Relaxed structures: Fm-3m SrF2(110) on P4/nmm BaHfN2(001)

3 cells of SrF2(110) on 4 of BaHfN2(001), with [001] along [110]; the film is strained by +1.0% and −4.8% in the plane and +1.9% along its normal. The learned potential PET-MAD placed the film on the substrate, for up to three pairs of terminations. DFT then relaxed up to 6 Å on each side of the interface, with the rest of the substrate held and the rest of the film rigid, and the same atoms of each slab alone.

The interface (24 Ba, 54 F, 24 Hf, 48 N and 27 Sr atoms), relaxed in r2SCAN+rVV10:
177
Lattice="4.1228 4.1228 0 -8.2456 8.2456 0 0 0 56" pbc="T T F"
Ba 0.004 2.057 6.96
Ba -4.119 6.18 6.96
Ba 0.004 6.18 6.96
Ba -4.119 10.303 6.96
N -2.068 4.116 7.308
N 2.055 4.116 7.308
N -6.191 8.239 7.308
N -2.068 8.239 7.308
Hf -2.062 4.12 9.272
Hf 2.061 4.12 9.272
Hf -6.185 8.243 9.272
Hf -2.062 8.243 9.272
N 0 4.122 9.992
N 4.123 4.122 9.992
N -2.06 6.182 9.994
N 2.063 6.182 9.994
N -4.123 8.244 9.992
N 0 8.244 9.992
N -6.183 10.305 9.994
N -2.06 10.305 9.994
Hf 0.001 2.061 10.704
Hf -4.122 6.184 10.704
Hf 0.001 6.183 10.704
Hf -4.122 10.306 10.704
N 0 2.061 12.682
N -4.123 6.184 12.682
N 0 6.184 12.682
N -4.123 10.307 12.682
Ba -2.061 4.123 12.9
Ba 2.061 4.123 12.9
Ba -6.184 8.246 12.9
Ba -2.061 8.246 12.9
Ba 0 2.061 15.432
Ba -4.123 6.184 15.432
Ba 0 6.184 15.432
Ba -4.123 10.307 15.432
N -2.061 4.123 15.649
N 2.061 4.123 15.649
N -6.184 8.246 15.649
N -2.061 8.246 15.649
Hf -2.061 4.123 17.629
Hf 2.061 4.123 17.629
Hf -6.184 8.246 17.629
Hf -2.061 8.246 17.629
N 0 0 18.344
N -2.061 2.061 18.344
N 2.061 2.061 18.344
N -4.123 4.123 18.344
N 0 4.123 18.344
N -6.184 6.184 18.344
N -2.061 6.184 18.344
N -4.123 8.246 18.344
Hf 0 2.061 19.058
Hf -4.123 6.184 19.058
Hf 0 6.184 19.058
Hf -4.123 10.307 19.058
N 0 2.061 21.038
N -4.123 6.184 21.038
N 0 6.184 21.038
N -4.123 10.307 21.038
Ba -2.061 4.123 21.256
Ba 2.061 4.123 21.256
Ba -6.184 8.246 21.256
Ba -2.061 8.246 21.256
Ba 0 2.061 23.788
Ba -4.123 6.184 23.788
Ba 0 6.184 23.788
Ba -4.123 10.307 23.788
N -2.061 4.123 24.005
N 2.061 4.123 24.005
N -6.184 8.246 24.005
N -2.061 8.246 24.005
Hf -2.057 4.119 25.963
Hf 2.058 4.129 25.997
Hf -6.188 8.246 25.969
Hf -2.06 8.245 25.988
N 0.008 0.01 26.726
N -2.045 2.067 26.696
N 2.049 2.052 26.711
N -4.119 4.139 26.656
N -0.003 4.107 26.689
N -6.173 6.196 26.727
N -2.076 6.182 26.651
N -4.136 8.232 26.713
Hf -4.095 6.161 27.429
Hf -0.011 6.193 27.388
Hf -4.128 10.302 27.385
Hf -0.013 2.081 27.46
N -0.069 6.278 29.305
Ba -6.154 8.176 29.337
N -4.138 10.307 29.337
N -4.07 6.146 29.431
N -0.035 2.113 29.463
Ba -2.082 4.09 29.502
Ba 2.227 3.974 29.912
Ba -2.102 8.297 29.875
F -2.984 3.216 32.224
F -0.262 0.331 32.346
F 1.825 2.465 32.344
Sr -0.581 2.733 32.306
F -1.073 5.127 32.263
Sr -3.464 5.616 32.31
F -5.861 5.948 32.337
F -3.741 8.017 32.333
Sr -6.12 8.331 32.65
Sr 0.039 6.24 34.21
F -1.639 1.804 34.353
Sr 2.79 3.518 34.404
F 0.373 3.8 34.358
F -4.399 4.561 34.35
F -2.401 6.575 34.355
Sr -2.685 8.993 34.39
F -7.141 7.307 34.515
F -5.112 9.336 34.518
Sr -0.657 2.834 36.449
F -3.087 3.118 36.422
F -0.942 5.262 36.422
Sr -3.371 5.547 36.448
F -0.329 0.399 36.478
F 1.781 2.508 36.479
F -5.806 5.873 36.474
F -3.694 7.985 36.475
Sr -6.133 8.314 36.548
F -1.641 1.816 38.541
Sr 2.797 3.504 38.541
F 0.364 3.819 38.541
F -4.39 4.565 38.541
Sr 0.048 6.253 38.541
F -2.384 6.568 38.541
F -7.138 7.313 38.541
Sr -2.7 9.001 38.541
F -5.133 9.316 38.541
F -0.323 0.384 40.622
F 1.794 2.503 40.621
Sr -0.639 2.817 40.621
F -3.072 3.132 40.622
F -0.954 5.252 40.621
Sr -3.388 5.566 40.621
F -5.82 5.881 40.622
F -3.703 8 40.621
Sr -6.136 8.314 40.621
F -1.641 1.816 42.702
Sr 2.797 3.504 42.702
F 0.364 3.819 42.702
F -4.39 4.565 42.702
Sr 0.048 6.253 42.702
F -2.384 6.568 42.702
F -7.138 7.313 42.702
Sr -2.7 9.001 42.702
F -5.133 9.316 42.702
F -0.326 0.381 44.793
F 1.8 2.508 44.792
Sr -0.639 2.818 44.759
F -3.074 3.129 44.793
F -0.948 5.257 44.792
Sr -3.388 5.566 44.759
F -5.823 5.878 44.793
F -3.697 8.005 44.792
Sr -6.136 8.315 44.759
F -1.639 1.815 46.832
F 0.365 3.818 46.83
F -4.388 4.563 46.832
F -2.384 6.567 46.83
F -7.137 7.312 46.832
F -5.132 9.316 46.83
Sr 2.797 3.503 46.926
Sr 0.049 6.252 46.926
Sr -2.7 9 46.926
Sr -0.637 2.816 48.786
Sr -3.385 5.565 48.786
Sr -6.134 8.314 48.786
F -0.257 0.447 48.94
F 1.736 2.441 48.932
F -3.005 3.195 48.94
F -1.013 5.19 48.932
F -5.754 5.944 48.94
F -3.761 7.938 48.932

The strained slab of Fm-3m SrF2(110) alone (54 F and 27 Sr atoms), relaxed in r2SCAN+rVV10:
81
Lattice="4.1228 4.1228 0 -8.2456 8.2456 0 0 0 30.24" pbc="T T F"
F -0.26 0.455 6.803
F 1.732 2.449 6.806
F -3.008 3.201 6.801
F -1.017 5.196 6.807
F -5.758 5.951 6.801
F -3.765 7.945 6.807
Sr -0.639 2.825 6.957
Sr -3.389 5.572 6.957
Sr -6.136 8.322 6.957
Sr 2.795 3.513 8.811
Sr 0.045 6.26 8.812
Sr -2.703 9.009 8.809
F -1.642 1.823 8.907
F 0.364 3.828 8.911
F -4.393 4.57 8.908
F -2.385 6.577 8.909
F -7.14 7.32 8.908
F -5.134 9.325 8.911
F -0.33 0.387 10.951
F 1.795 2.513 10.954
Sr -0.642 2.824 10.983
F -3.078 3.136 10.951
F -0.952 5.264 10.952
Sr -3.392 5.573 10.983
F -5.827 5.884 10.951
F -3.701 8.011 10.952
Sr -6.139 8.321 10.984
F -1.645 1.823 13.04
Sr 2.793 3.511 13.04
F 0.36 3.826 13.04
F -4.394 4.571 13.04
Sr 0.044 6.259 13.04
F -2.388 6.574 13.04
F -7.142 7.32 13.04
Sr -2.704 9.008 13.04
F -5.137 9.323 13.04
F -0.327 0.39 15.121
F 1.791 2.51 15.121
Sr -0.643 2.823 15.121
F -3.075 3.139 15.121
F -0.958 5.258 15.121
Sr -3.391 5.572 15.121
F -5.824 5.887 15.121
F -3.706 8.007 15.121
Sr -6.14 8.321 15.121
F -1.645 1.823 17.201
Sr 2.793 3.511 17.201
F 0.36 3.826 17.201
F -4.394 4.571 17.201
Sr 0.044 6.259 17.201
F -2.388 6.574 17.201
F -7.142 7.32 17.201
Sr -2.704 9.008 17.201
F -5.137 9.323 17.201
F -0.329 0.387 19.292
F 1.796 2.515 19.291
Sr -0.643 2.824 19.259
F -3.078 3.136 19.292
F -0.952 5.263 19.291
Sr -3.392 5.573 19.259
F -5.827 5.884 19.292
F -3.701 8.012 19.291
Sr -6.14 8.321 19.259
F -1.643 1.821 21.331
F 0.361 3.825 21.329
F -4.392 4.57 21.331
F -2.387 6.573 21.329
F -7.14 7.319 21.331
F -5.136 9.322 21.329
Sr 2.793 3.51 21.425
Sr 0.045 6.258 21.425
Sr -2.704 9.007 21.425
Sr -0.64 2.823 23.285
Sr -3.389 5.572 23.285
Sr -6.137 8.32 23.285
F -0.261 0.453 23.439
F 1.732 2.448 23.431
F -3.009 3.202 23.439
F -1.016 5.196 23.431
F -5.758 5.95 23.439
F -3.765 7.945 23.431
